Relaxed point defects in Sr4Li4AsSb3 (Pm)

Each is one defect in a periodic cell, named by the atoms that it adds and removes. Nearby atoms may have rearranged, and its site needn't be the most stable one. Unless it was free, the lattice is the bulk crystal's, which may come from another functional.

Li in place of one Sb atom (As4Li17Sb11Sr16, charge +1, atomic moments summing to 0.2 μB), relaxed in r2SCAN:
48
Lattice="-7.9491 0 -8.3921 7.977 0 -8.4187 7.963 -9.494 -0.0133" pbc="T T T"
Sr 8.015 -7.122 -14.371
Sr 0.053 -2.366 -14.336
As 2.209 -4.738 -13.407
As 2.241 -0.004 -13.448
Li 5.199 -9.484 -13.285
Li 5.174 -4.739 -13.231
Li 2.727 -7.101 -12.077
Li 2.72 -2.369 -12.045
Sb 5.774 -7.107 -11.892
Sb -2.187 -2.365 -11.829
Sb 5.752 -2.4 -11.805
Sr 8.086 -9.47 -11.027
Sr 0.101 -4.765 -10.958
Sr 8.073 -4.743 -10.968
Sr 3.996 -9.472 -10.242
Sr 4.022 -4.756 -10.147
Sr 4.051 -0.005 -10.14
Sb 9.719 -7.152 -9.186
Sb 1.794 -7.126 -9.216
Li 6.713 -7.049 -9.156
Sb 1.718 -2.332 -9.165
Li -1.226 -2.472 -9.108
Li -1.215 -7.14 -9.048
Li 6.738 -2.382 -9.04
Li 1.281 -4.758 -7.752
Li 9.25 -4.731 -7.773
Li -6.667 -0.011 -7.746
Li 1.615 -0.005 -7.652
Li 6.366 -9.488 -7.636
Sb 6.183 -4.777 -7.577
Sb -1.773 -4.727 -7.617
Sb 6.188 -0.006 -7.604
Sr 3.888 -7.085 -6.6
Sr 11.924 -7.087 -6.637
Sr -4.074 -2.423 -6.589
Sr 3.944 -2.401 -6.615
Sr 8.062 -7.029 -5.921
Sr 0.065 -2.466 -5.859
As 10.146 -9.492 -5.034
As 2.201 -4.762 -5.006
Li 5.174 -4.75 -4.839
Li -2.9 -0.06 -4.745
Li 2.709 -7.146 -3.657
Li 2.731 -2.397 -3.656
Sb 5.756 -7.14 -3.479
Sr 0.072 -0.013 -2.586
Sr 4.015 -4.758 -1.766
Sb 1.793 -2.372 -0.822

Li in place of one Sb atom (As4Li17Sb11Sr16, charge -1, atomic moments summing to 0.3 μB), relaxed in r2SCAN:
48
Lattice="-7.9491 0 -8.3921 7.977 0 -8.4187 7.963 -9.494 -0.0133" pbc="T T T"
Sr 8.023 -7.123 -14.315
Sr 0.047 -2.366 -14.31
As 2.215 -0.013 -13.457
As 2.211 -4.719 -13.382
Li 5.162 -9.481 -13.248
Li 5.151 -4.747 -13.244
Li 2.732 -7.132 -12.069
Li 2.726 -2.359 -12.06
Sb 5.754 -7.121 -11.842
Sb -2.184 -2.375 -11.828
Sb 5.775 -2.373 -11.84
Sr 8.067 -9.476 -10.941
Sr 8.071 -4.763 -10.949
Sr 0.101 -4.747 -10.949
Sr 12.002 -9.463 -10.161
Sr 4.016 -4.736 -10.165
Sr -3.946 -0.018 -10.15
Sb 1.791 -7.122 -9.207
Li 9.74 -7.13 -9.226
Sb 1.795 -2.378 -9.214
Li -1.289 -7.114 -9.018
Li 6.639 -7.109 -9.04
Li -1.228 -2.371 -9.023
Li 6.735 -2.368 -9.035
Li 1.303 -4.747 -7.724
Li 9.255 -4.716 -7.702
Li -6.667 -0.007 -7.708
Li 1.291 -0.042 -7.697
Sb -1.752 -4.74 -7.564
Sb 6.182 -4.738 -7.606
Sb -1.778 -0.006 -7.595
Sb 6.211 -0.004 -7.588
Sr 11.855 -7.117 -6.684
Sr 3.934 -7.116 -6.649
Sr -4.04 -2.382 -6.617
Sr 3.919 -2.362 -6.635
Sr 8.005 -7.125 -5.96
Sr 0.034 -2.388 -5.904
As 2.206 -4.734 -5.056
As 2.195 -0.024 -4.972
Li 5.145 -9.492 -4.846
Li 5.146 -4.738 -4.845
Li 2.734 -7.125 -3.723
Li 2.72 -2.398 -3.659
Sb 5.79 -7.121 -3.473
Sr 8.046 -9.492 -2.549
Sr 4.025 -4.796 -1.725
Sb 1.78 -2.374 -0.798

Li in place of one Sb atom (As4Li17Sb11Sr16, charge -3, atomic moments summing to 0.2 μB), loosely relaxed in r2SCAN:
48
Lattice="-7.9491 0 -8.3921 7.977 0 -8.4187 7.963 -9.494 -0.0133" pbc="T T T"
Sr 0.055 -2.358 -14.319
Sr 8.033 -7.118 -14.211
As 2.228 -0.048 -13.511
As 2.199 -4.703 -13.344
Li 5.154 -9.465 -13.245
Li 5.164 -4.765 -13.243
Li 2.73 -7.13 -12.075
Li 2.726 -2.337 -12.07
Sb 5.694 -7.121 -11.825
Sb -2.173 -2.368 -11.827
Sb 5.783 -2.382 -11.836
Sr 8.114 -9.391 -10.923
Sr 8.124 -4.863 -10.916
Sr 0.099 -4.745 -10.946
Sr 4.002 -4.727 -10.183
Sr -3.953 -0.022 -10.156
Sr 11.941 -9.421 -10.134
Sb 1.792 -7.125 -9.206
Li 9.766 -7.128 -9.235
Sb 1.782 -2.401 -9.217
Li -1.251 -7.119 -8.992
Li 6.647 -7.118 -9.004
Li -1.23 -2.366 -9.025
Li 6.724 -2.376 -9.045
Li 1.302 -4.754 -7.739
Li 9.314 -4.739 -7.711
Li -6.666 -0.003 -7.726
Li 1.301 -0.033 -7.731
Sb 14.201 -9.493 -7.591
Sb -1.724 -4.746 -7.556
Sb 6.155 -4.727 -7.6
Sb -1.796 -0.016 -7.585
Sr 11.797 -7.122 -6.721
Sr 3.895 -2.309 -6.656
Sr 3.925 -7.106 -6.642
Sr -4.056 -2.429 -6.645
Sr 8.036 -7.127 -5.995
Sr 0.042 -2.399 -5.914
As 2.218 -4.701 -5.101
Li 5.158 -4.725 -4.85
As 2.187 -0.031 -4.928
Li -2.826 -0.015 -4.83
Li 2.68 -7.116 -3.721
Li 2.73 -2.398 -3.653
Sb 5.807 -7.131 -3.482
Sr 8.036 -9.49 -2.538
Sr 3.996 -4.826 -1.727
Sb 1.78 -2.355 -0.82

Li in place of one Sr atom (As4Li17Sb12Sr15, charge -1), relaxed in r2SCAN:
48
Lattice="-7.9491 0 -8.3921 7.977 0 -8.4187 7.963 -9.494 -0.0133" pbc="T T T"
Sr 8.119 -7.117 -14.344
Sr 0.03 -2.391 -14.311
As 2.194 -4.754 -13.376
As 2.17 -0.066 -13.358
Li 5.195 -9.485 -13.23
Li 5.187 -4.736 -13.227
Li 2.697 -7.125 -12.038
Li 2.705 -2.381 -12.034
Sb 5.793 -7.116 -11.849
Sb -2.206 -2.398 -11.829
Sb 5.762 -2.35 -11.843
Sr 8.07 -9.487 -10.937
Sr 0.098 -4.751 -10.892
Sr 8.07 -4.748 -10.932
Sr 11.986 -9.472 -10.173
Sr 4.035 -4.752 -10.139
Sr -3.922 -0.003 -10.136
Sb 9.754 -7.124 -9.181
Sb 1.795 -2.367 -9.167
Sb 1.864 -7.128 -9.146
Li -1.22 -7.112 -8.973
Li 6.71 -7.111 -9.039
Li -1.273 -2.357 -9.017
Li 6.696 -2.375 -9.023
Li 1.417 -9.493 -7.656
Li 9.245 -9.481 -7.709
Li 9.241 -4.767 -7.714
Sb 6.147 -9.468 -7.606
Sb 14.153 -9.491 -7.59
Li 1.444 -4.761 -7.649
Sb 6.151 -4.766 -7.599
Sb -1.78 -4.745 -7.567
Li 4.143 -7.19 -7.26
Sr 11.881 -7.113 -6.606
Sr -4.038 -2.372 -6.569
Sr 3.927 -2.364 -6.576
Sr 7.916 -7.118 -5.926
Sr 0.017 -2.365 -5.912
As 10.143 -9.481 -4.991
Li 4.954 -4.957 -4.966
As 2.145 -4.674 -4.951
Li 4.972 -9.293 -4.95
Li 2.922 -7.127 -4.006
Li 2.685 -2.374 -3.63
Sb 5.804 -7.123 -3.36
Sr 8.043 -9.486 -2.506
Sr 4.001 -4.772 -1.758
Sb 1.78 -2.375 -0.763

Sr in place of one As atom (As3Li16Sb12Sr17, charge +1, atomic moments summing to 0.5 μB), relaxed in r2SCAN:
48
Lattice="-7.9491 0 -8.3921 7.977 0 -8.4187 7.963 -9.494 -0.0133" pbc="T T T"
Sr 8.007 -7.126 -14.337
Sr 0.045 -2.378 -14.331
As 2.165 -4.824 -13.417
Li 5.261 -9.489 -13.214
Li 5.16 -4.801 -13.225
Li 2.62 -7.156 -12.06
Li 2.555 -2.679 -11.942
Sb 5.653 -2.299 -11.919
Sb 5.728 -7.135 -11.829
Sb -2.24 -2.358 -11.817
Sr 0.017 -4.77 -10.958
Sr 7.982 -4.715 -10.961
Sr 0.097 -0.003 -10.932
Sr 3.986 -4.763 -10.176
Sr -3.994 -0.001 -10.094
Sr 3.981 -0.003 -9.945
Sb 1.734 -7.095 -9.256
Sb 9.692 -7.099 -9.176
Sb 1.727 -2.398 -9.154
Li 6.682 -7.114 -9.051
Li -1.282 -7.144 -9.027
Li -1.281 -2.368 -9.038
Li 6.682 -2.336 -9.035
Li 1.275 -9.486 -7.815
Li 1.209 -4.773 -7.792
Li 9.196 -4.733 -7.793
Li 1.156 -0.013 -7.68
Sb -1.79 -4.829 -7.635
Sb 6.172 -4.671 -7.648
Sb -1.936 -0.002 -7.553
Sb 6.176 -0.001 -7.558
Sr 3.896 -6.756 -6.776
Sr -4.055 -2.733 -6.764
Sr 11.822 -7.156 -6.6
Sr 3.86 -2.339 -6.572
Sr 7.997 -6.994 -5.998
Sr 0.032 -2.511 -5.978
As 9.913 -9.493 -5.016
As 2.154 -4.67 -4.987
Sr -4.421 -0.005 -4.993
Li -1.465 -0.002 -4.931
Li 5.149 -4.691 -4.82
Li 2.606 -2.33 -3.644
Sb 5.641 -7.202 -3.519
Li 2.535 -6.834 -3.531
Sr 8.039 -9.487 -2.416
Sr 3.968 -4.733 -1.775
Sb 1.721 -2.397 -0.835

Sr in place of one As atom (As3Li16Sb12Sr17, charge +3), relaxed in r2SCAN:
48
Lattice="-7.9491 0 -8.3921 7.977 0 -8.4187 7.963 -9.494 -0.0133" pbc="T T T"
Sr 7.949 -7.055 -14.321
Sr -0.016 -2.442 -14.331
As 2.165 -4.762 -13.447
Li 5.163 -4.799 -13.216
Li -2.638 0.001 -13.188
Li 2.593 -7.159 -12.042
Li 2.614 -2.668 -11.922
Sb 5.663 -2.289 -11.915
Sb 5.709 -7.132 -11.824
Sb -2.249 -2.364 -11.812
Sr 0.009 -4.774 -10.938
Sr 7.978 -4.721 -10.922
Sr -0.005 -0.006 -10.847
Sr 3.995 -4.762 -10.178
Sr -4.007 -0.001 -10.111
Sr 4.01 -0.008 -9.854
Sb 1.738 -7.121 -9.191
Sb 9.692 -7.127 -9.211
Sb 1.733 -2.384 -9.186
Li -1.274 -7.154 -9.014
Li 6.671 -7.104 -9.047
Li -1.297 -2.39 -9.032
Li 6.683 -2.328 -9.029
Li 1.18 -9.49 -7.783
Li 1.195 -4.78 -7.833
Li 9.208 -4.737 -7.804
Sb -1.776 -4.847 -7.652
Sb 6.182 -4.653 -7.669
Li 1.136 -0.013 -7.655
Sb -1.948 0.001 -7.553
Sb 6.212 -0.001 -7.501
Sr 3.931 -6.683 -6.818
Sr -4.022 -2.799 -6.807
Sr 11.818 -7.172 -6.576
Sr 3.848 -2.336 -6.545
Sr 7.988 -6.945 -6.011
Sr 0.037 -2.571 -5.985
Sr 3.839 -9.492 -5.016
As 2.156 -4.735 -4.953
Li -1.13 -0.007 -4.981
As 1.853 0.001 -4.994
Li 5.156 -4.698 -4.8
Li 2.578 -2.319 -3.615
Sb 5.653 -7.211 -3.511
Li 2.594 -6.841 -3.508
Sr 8.023 -9.492 -2.367
Sr 3.974 -4.735 -1.784
Sb 1.72 -2.374 -0.769

Sr in place of one As atom (As3Li16Sb12Sr17, charge +5), relaxed in r2SCAN:
48
Lattice="-7.9491 0 -8.3921 7.977 0 -8.4187 7.963 -9.494 -0.0133" pbc="T T T"
Sr 7.877 -6.953 -14.33
Sr -0.096 -2.558 -14.326
As 2.167 -4.731 -13.439
Li 5.127 -4.788 -13.2
Li -2.706 -0.004 -13.162
Li 2.608 -7.177 -12.034
Li 2.707 -2.769 -11.882
Sb 5.645 -2.27 -11.928
Sb 5.688 -7.129 -11.822
Sb -2.27 -2.369 -11.798
Sr 0.007 -4.765 -10.924
Sr 7.975 -4.725 -10.946
Sr 7.789 -9.486 -10.697
Sr 3.999 -4.793 -10.154
Sr -4.05 -0.008 -10.1
Sr 4.061 -0.007 -9.785
Sb 9.701 -7.156 -9.26
Sb 1.721 -7.132 -9.155
Sb 1.731 -2.353 -9.241
Li -1.253 -7.164 -9.008
Li 6.653 -7.06 -9.048
Li -1.309 -2.421 -9.023
Li 6.716 -2.32 -9.03
Li 9.19 -4.743 -7.857
Li -6.896 -0.016 -7.905
Li 1.23 -4.772 -7.828
Sb -1.767 -4.843 -7.665
Sb 6.182 -4.649 -7.699
Sb 5.991 -9.485 -7.573
Li 1.181 -0.005 -7.635
Sb 14.244 -9.492 -7.445
Sr 3.969 -6.683 -6.845
Sr -4.006 -2.822 -6.835
Sr 11.82 -7.156 -6.575
Sr 3.85 -2.338 -6.568
Sr 7.994 -6.915 -6.019
Sr 0.041 -2.575 -6
Li 6.937 -9.492 -5.053
As 2.153 -4.769 -5.019
Sr -4.016 -0.004 -4.971
As 1.855 -0.002 -5.009
Li 5.093 -4.698 -4.784
Li 2.604 -2.348 -3.62
Sb 5.629 -7.222 -3.525
Li 2.716 -6.726 -3.468
Sr 8.029 -9.491 -2.414
Sr 3.992 -4.709 -1.734
Sb 1.708 -2.377 -0.759

Sr in place of one As atom (As3Li16Sb12Sr17, charge -1), relaxed in r2SCAN:
48
Lattice="-7.9491 0 -8.3921 7.977 0 -8.4187 7.963 -9.494 -0.0133" pbc="T T T"
Sr 8.03 -7.143 -14.352
Sr 0.088 -2.364 -14.321
As 2.181 -4.858 -13.371
Li 5.152 -9.486 -13.184
Li 5.16 -4.811 -13.211
Li 2.649 -7.164 -12.052
Li 2.538 -2.688 -11.932
Sb 5.679 -2.321 -11.907
Sb 5.741 -7.143 -11.814
Sb -2.241 -2.349 -11.799
Sr 0.045 -4.758 -10.968
Sr 8.002 -4.72 -10.99
Sr 0.157 -0.006 -10.956
Sr 3.999 -4.776 -10.154
Sr 11.941 -9.487 -10.034
Sr -3.991 -0.003 -10
Sb 1.738 -7.087 -9.274
Sb 9.706 -7.081 -9.158
Sb 1.734 -2.403 -9.114
Li -1.287 -7.14 -9.028
Li 6.687 -7.117 -9.045
Li -1.261 -2.359 -9.032
Li 6.695 -2.352 -9.009
Li 1.313 -9.481 -7.847
Li 1.233 -4.763 -7.766
Li 9.205 -4.729 -7.794
Li 1.207 -0.02 -7.675
Sb -1.782 -4.816 -7.617
Sb 6.172 -4.696 -7.615
Sb 6.159 -0.007 -7.561
Sb -1.871 -0.004 -7.535
Sr 3.87 -6.836 -6.701
Sr -4.071 -2.683 -6.702
Sr 11.825 -7.142 -6.623
Sr 3.879 -2.345 -6.584
Sr 8.02 -7.011 -5.981
Sr 0.038 -2.488 -5.965
As 2.168 -4.642 -4.996
Sr -4.451 -0.016 -4.994
As 2.027 -0.003 -5
Li -1.581 -0.009 -4.901
Li 5.161 -4.689 -4.816
Li 2.64 -2.332 -3.644
Sb 5.685 -7.19 -3.501
Li 2.501 -6.832 -3.521
Sr 8.056 -9.484 -2.445
Sr 3.977 -4.728 -1.743
Sb 1.727 -2.416 -0.846

Sr in place of one As atom (As3Li16Sb12Sr17, charge -3), relaxed in r2SCAN:
48
Lattice="-7.9491 0 -8.3921 7.977 0 -8.4187 7.963 -9.494 -0.0133" pbc="T T T"
Sr 3.88 -2.689 -15.118
Sr 8.042 -7.179 -14.357
Sr 0.102 -2.335 -14.339
As 2.182 -4.872 -13.311
Li 5.169 -4.821 -13.216
Li -2.501 -0.005 -13.215
Li 2.596 -7.179 -12.019
Li 2.575 -2.701 -11.921
Sb 5.699 -2.339 -11.904
Sb 5.759 -7.144 -11.82
Sb -2.214 -2.368 -11.789
Sr 0.242 -0.008 -11.077
Sr 8.002 -4.729 -10.974
Sr 0.055 -4.76 -10.926
Sr 4.006 -4.79 -10.151
Sr 11.89 -9.475 -10.071
Sr -3.989 -0.02 -10.075
Sb 1.744 -7.095 -9.239
Li 6.687 -7.163 -9.051
Sb 9.694 -7.084 -9.134
Sb 1.737 -2.394 -9.094
Li -1.349 -7.147 -9.033
Li 6.647 -2.356 -9.038
Li -1.305 -2.343 -9.046
Li 1.31 -9.491 -7.823
Li 9.21 -4.721 -7.786
Li 9.118 -9.479 -7.734
Sb 14.105 -9.489 -7.652
Li 1.261 -4.754 -7.721
Sb -1.816 -4.831 -7.607
Sb 6.17 -4.685 -7.618
Sb -1.913 -0.009 -7.53
Sr 3.881 -6.827 -6.674
Sr 11.795 -7.179 -6.576
Sr 3.867 -2.302 -6.542
Sr 8.008 -6.994 -5.963
Sr 0.006 -2.466 -5.971
As 9.942 -9.491 -4.983
As 2.161 -4.61 -5.014
Sr -4.471 -0.036 -5.029
Li 6.402 -9.493 -4.899
Li 5.228 -4.687 -4.824
Li 2.571 -2.309 -3.635
Sb 5.697 -7.171 -3.507
Li 2.522 -6.81 -3.539
Sr 8.008 -9.488 -2.391
Sr 3.964 -4.727 -1.754
Sb 1.741 -2.414 -0.851

Sr in place of one As atom (As3Li16Sb12Sr17, charge +2, atomic moments summing to 0.3 μB), relaxed in r2SCAN:
48
Lattice="-7.9491 0 -8.3921 7.977 0 -8.4187 7.963 -9.494 -0.0133" pbc="T T T"
Sr 7.989 -7.052 -14.329
Sr 0.025 -2.446 -14.332
As 2.173 -4.836 -13.413
Li 5.363 -9.492 -13.212
Li 5.176 -4.808 -13.213
Li 2.588 -7.178 -12.043
Li 2.576 -2.686 -11.96
Sb 5.668 -2.295 -11.908
Sb 5.735 -7.144 -11.826
Sb -2.228 -2.354 -11.815
Sr 0.015 -4.778 -10.937
Sr 7.983 -4.714 -10.934
Sr 0.087 -0.004 -10.93
Sr 3.994 -4.766 -10.179
Sr -3.985 -0.004 -10.108
Sr 4.017 -0.011 -9.88
Sb 1.743 -7.114 -9.199
Sb 9.699 -7.125 -9.203
Sb 1.736 -2.383 -9.175
Li 6.678 -7.127 -9.05
Li -1.281 -7.146 -9.01
Li -1.288 -2.363 -9.036
Li 6.681 -2.337 -9.019
Li 1.217 -9.489 -7.772
Li 1.21 -4.76 -7.816
Li 9.21 -4.75 -7.8
Sb 6.175 -4.666 -7.656
Li 1.119 -0.014 -7.669
Sb -1.785 -4.836 -7.642
Sb -1.96 -0.002 -7.545
Sb 6.207 -0.001 -7.512
Sr 3.911 -6.71 -6.767
Sr -4.039 -2.774 -6.758
Sr 11.814 -7.171 -6.575
Sr 3.853 -2.333 -6.547
Sr 7.984 -6.967 -6.003
Sr 0.026 -2.545 -5.981
As 9.81 -9.493 -5.004
As 2.158 -4.661 -4.971
Sr -4.262 -0.001 -4.976
Li -1.225 -0.007 -4.959
Li 5.163 -4.689 -4.801
Li 2.571 -6.819 -3.557
Li 2.568 -2.308 -3.629
Sb 5.651 -7.207 -3.506
Sr 8.025 -9.492 -2.365
Sr 3.974 -4.73 -1.778
Sb 1.728 -2.385 -0.782

Sr in place of one As atom (As3Li16Sb12Sr17, charge +4, atomic moments summing to 0.2 μB), relaxed in r2SCAN:
48
Lattice="-7.9491 0 -8.3921 7.977 0 -8.4187 7.963 -9.494 -0.0133" pbc="T T T"
Sr 7.919 -7.008 -14.328
Sr -0.049 -2.493 -14.334
As 2.159 -4.744 -13.442
Li 5.153 -4.797 -13.211
Li -2.609 0 -13.183
Li 2.589 -7.166 -12.037
Li 2.656 -2.722 -11.898
Sb 5.647 -2.285 -11.921
Sb 5.705 -7.133 -11.826
Sb -2.253 -2.364 -11.81
Sr 0.006 -4.772 -10.93
Sr 7.971 -4.725 -10.929
Sr -0.077 0 -10.764
Sr 3.999 -4.779 -10.167
Sr -4.027 -0.002 -10.121
Sr 4.034 -0.007 -9.816
Sb 1.729 -7.128 -9.172
Sb 9.696 -7.139 -9.231
Sb 1.735 -2.369 -9.209
Li -1.271 -7.157 -9.008
Li 6.657 -7.082 -9.047
Li -1.303 -2.408 -9.03
Li 6.689 -2.327 -9.028
Li 1.209 -4.773 -7.837
Li 9.204 -4.741 -7.825
Li -6.843 -0.005 -7.836
Sb -1.775 -4.848 -7.655
Sb 6.178 -4.65 -7.677
Sb 6.001 -9.49 -7.577
Li 1.158 -0.009 -7.641
Sb 6.24 -0.001 -7.476
Sr 3.946 -6.677 -6.828
Sr -4.013 -2.81 -6.821
Sr 11.817 -7.171 -6.569
Sr 3.848 -2.331 -6.547
Sr 7.984 -6.931 -6.016
Sr 0.032 -2.577 -5.993
As 2.148 -4.753 -4.981
Sr -4.041 -0.001 -5.004
Li -1.062 -0.004 -5.012
As 1.836 0 -4.999
Li 5.137 -4.695 -4.795
Li 2.574 -2.328 -3.618
Sb 5.634 -7.212 -3.513
Li 2.646 -6.787 -3.482
Sr 8.016 -9.492 -2.385
Sr 3.982 -4.72 -1.764
Sb 1.712 -2.374 -0.762

Sr in place of one As atom (As3Li16Sb12Sr17, charge -2, atomic moments summing to 0.2 μB), loosely relaxed in r2SCAN:
48
Lattice="-7.9491 0 -8.3921 7.977 0 -8.4187 7.963 -9.494 -0.0133" pbc="T T T"
Sr 8.028 -7.179 -14.351
Sr 0.083 -2.334 -14.316
As 2.18 -4.873 -13.357
Li 5.59 -9.491 -13.219
Li 5.172 -4.815 -13.219
Li 2.605 -7.177 -12.034
Li 2.582 -2.682 -11.963
Sb 5.67 -2.324 -11.915
Sb 5.739 -7.139 -11.807
Sb -2.241 -2.358 -11.785
Sr 8.163 -9.484 -10.982
Sr 0.039 -4.761 -10.953
Sr 7.992 -4.738 -11.01
Sr 4.013 -4.783 -10.154
Sr 3.992 -9.492 -10.053
Sr 11.947 -9.483 -10.027
Sb 1.74 -7.089 -9.268
Sb 9.704 -7.07 -9.133
Sb 1.743 -2.415 -9.11
Li -1.315 -7.132 -9.03
Li 6.688 -7.131 -9.044
Li 6.667 -2.369 -9.028
Li -1.259 -2.342 -9.04
Li 1.35 -9.488 -7.849
Li 9.168 -4.717 -7.786
Li 1.236 -4.774 -7.731
Li 1.129 -0.012 -7.697
Sb -1.79 -4.83 -7.612
Sb 6.167 -4.68 -7.603
Sb 6.151 -0.007 -7.616
Sb -1.886 -0.003 -7.543
Sr 3.889 -6.823 -6.722
Sr -4.056 -2.709 -6.737
Sr 11.814 -7.185 -6.571
Sr 3.87 -2.308 -6.545
Sr 7.996 -7.003 -5.967
Sr 0.007 -2.486 -5.964
As 2.167 -4.627 -4.989
Sr -4.584 -0.009 -4.984
As 1.936 -0.003 -4.986
Li -1.611 -0.002 -4.904
Li 5.18 -4.683 -4.822
Li 2.592 -2.321 -3.63
Sb 5.678 -7.183 -3.499
Li 2.544 -6.823 -3.536
Sr 8.009 -9.482 -2.419
Sr 3.985 -4.723 -1.741
Sb 1.714 -2.419 -0.856

Sr in place of one Sb atom (As4Li16Sb11Sr17, charge +1, atomic moments summing to 0.5 μB), relaxed in r2SCAN:
48
Lattice="-7.9491 0 -8.3921 7.977 0 -8.4187 7.963 -9.494 -0.0133" pbc="T T T"
Sr 0.094 -2.41 -14.392
Sr 8.05 -7.129 -14.336
As 2.266 -0.025 -13.472
Li 5.201 -9.489 -13.289
As 2.306 -4.713 -13.309
Li 5.209 -4.742 -13.29
Li 2.767 -2.317 -12.12
Li 2.877 -7.138 -11.997
Sb -2.152 -2.458 -11.886
Sb 5.814 -2.296 -11.902
Sb 5.913 -7.123 -11.804
Sr 8.109 -4.479 -11.211
Sr 0.125 -0.258 -11.168
Sr 0.162 -4.751 -10.872
Sr 4.026 -4.583 -10.282
Sr -3.933 -0.173 -10.256
Sr 11.968 -9.444 -10.174
Sb 2.034 -7.123 -9.191
Sb 1.827 -2.353 -9.186
Li 5.258 -7.118 -9.117
Sr 8.27 -7.117 -9.149
Li 6.75 -2.381 -9.058
Li -1.254 -7.118 -9
Li -1.224 -2.371 -9.044
Li 1.41 -9.485 -7.71
Sb 6.267 -9.391 -7.675
Sb 6.271 -4.851 -7.67
Li 1.412 -4.762 -7.72
Sb -1.726 -4.746 -7.593
Sb 6.233 -0.003 -7.613
Li 9.558 -4.652 -7.527
Li 1.605 -0.103 -7.523
Sr 11.859 -7.118 -6.682
Sr 4.023 -2.432 -6.65
Sr -3.947 -2.314 -6.622
Sr 3.912 -7.118 -6.439
Sr 0.084 -2.333 -5.997
Sr 8.081 -7.121 -5.681
As 2.266 -4.716 -5.081
As 2.294 -0.028 -4.899
Li 5.237 -9.455 -4.834
Li 5.229 -4.776 -4.833
Li 2.782 -2.43 -3.728
Li 2.582 -7.112 -3.639
Sb 5.787 -7.124 -3.374
Sr 0.145 0 -2.454
Sr 4 -4.807 -1.739
Sb 1.815 -2.405 -0.764

Sr in place of one Sb atom (As4Li16Sb11Sr17, charge +3), relaxed in r2SCAN:
48
Lattice="-7.9491 0 -8.3921 7.977 0 -8.4187 7.963 -9.494 -0.0133" pbc="T T T"
Sr 7.931 -7.154 -14.425
Sr -0.016 -2.339 -14.391
As 2.215 -0.005 -13.502
Li 4.984 -9.486 -13.298
As 2.22 -4.651 -13.343
Li 5.131 -4.697 -13.189
Li 2.681 -2.359 -12.098
Li 2.713 -7.147 -12.019
Sb 5.704 -7.125 -11.878
Sb -2.267 -2.367 -11.851
Sb 5.729 -2.368 -11.878
Sr 0.09 -0.002 -11.228
Sr 8.02 -4.779 -10.914
Sr 0.05 -4.718 -10.877
Sr 3.995 -0.007 -10.312
Sr 3.944 -4.718 -10.177
Sr -3.962 -0.001 -10.106
Sb 1.743 -7.142 -9.225
Li 6.572 -6.97 -9.202
Li -1.401 -2.507 -9.186
Sb 9.633 -7.234 -9.128
Li 6.632 -2.353 -9.067
Sb 1.669 -2.267 -9.108
Li 1.263 -4.803 -7.792
Li 9.211 -4.707 -7.811
Li -6.646 -0.006 -7.763
Sb -1.802 -4.711 -7.658
Sb 6.158 -4.793 -7.594
Sb 5.919 -0.011 -7.606
Sr 7.796 -9.49 -7.528
Li 2.803 -0.006 -7.55
Sr 3.858 -7.099 -6.617
Sr 11.893 -6.894 -6.587
Sr 3.918 -2.591 -6.554
Sr -4.104 -2.403 -6.627
Sr 8.079 -6.706 -5.71
Sr 0.103 -2.798 -5.716
As 2 -0.002 -5.085
As 2.189 -4.847 -4.948
Li 5.167 -4.793 -4.804
Li -2.931 -0.013 -4.82
Li 2.656 -7.157 -3.693
Li 2.69 -2.354 -3.611
Sb 5.722 -7.144 -3.488
Sr 0.034 -0.01 -2.599
Sr 3.928 -4.788 -1.796
Sb 1.723 -2.367 -0.823
Li 6.625 -7.174 -0.682

Sr in place of one Sb atom (As4Li16Sb11Sr17, charge +5), relaxed in r2SCAN:
48
Lattice="-7.9491 0 -8.3921 7.977 0 -8.4187 7.963 -9.494 -0.0133" pbc="T T T"
Sr 3.771 -2.512 -15
Sr 7.933 -7.149 -14.419
Sr -0.025 -2.356 -14.406
As 2.26 -0.004 -13.561
Li 5.076 -9.492 -13.336
As 2.217 -4.657 -13.329
Li 5.152 -4.706 -13.167
Li 2.687 -2.359 -12.076
Li 2.7 -7.056 -12.027
Sb 5.71 -2.348 -11.919
Sb 5.712 -7.151 -11.835
Sb -2.254 -2.344 -11.819
Sr 0.137 -0.002 -11.29
Sr 0.076 -4.755 -10.936
Sr 8.037 -4.746 -10.94
Sr -4.17 -0.012 -10.368
Sr 3.991 -0.006 -10.253
Sr 3.945 -4.724 -10.169
Li 6.7 -6.872 -9.265
Li -1.247 -2.63 -9.259
Sb 1.729 -7.136 -9.233
Sb 9.616 -7.25 -9.117
Li -1.313 -7.145 -9.074
Sb 1.65 -2.258 -9.102
Li 6.641 -2.336 -9.085
Li 1.196 -4.791 -7.831
Li 9.171 -4.725 -7.832
Li -6.649 -0.006 -7.779
Sb 6.154 -4.835 -7.606
Sb -1.812 -4.667 -7.597
Sb 5.926 -0.007 -7.601
Sr 0.004 -0.003 -7.489
Li 2.938 -0.008 -7.481
Sr 3.752 -6.974 -6.588
Sr 11.885 -6.884 -6.566
Sr 3.921 -2.619 -6.545
Sr 8.09 -6.69 -5.686
Sr 0.133 -2.811 -5.685
As 2 -0.01 -5.071
As 2.192 -4.843 -4.916
Li 5.138 -4.78 -4.752
Li 4.856 -9.487 -4.694
Li 2.673 -7.152 -3.665
Li 2.675 -2.459 -3.617
Sb 5.694 -7.149 -3.506
Sr -0.022 -0.001 -2.602
Sr 3.934 -4.779 -1.758
Sb 1.708 -2.371 -0.823
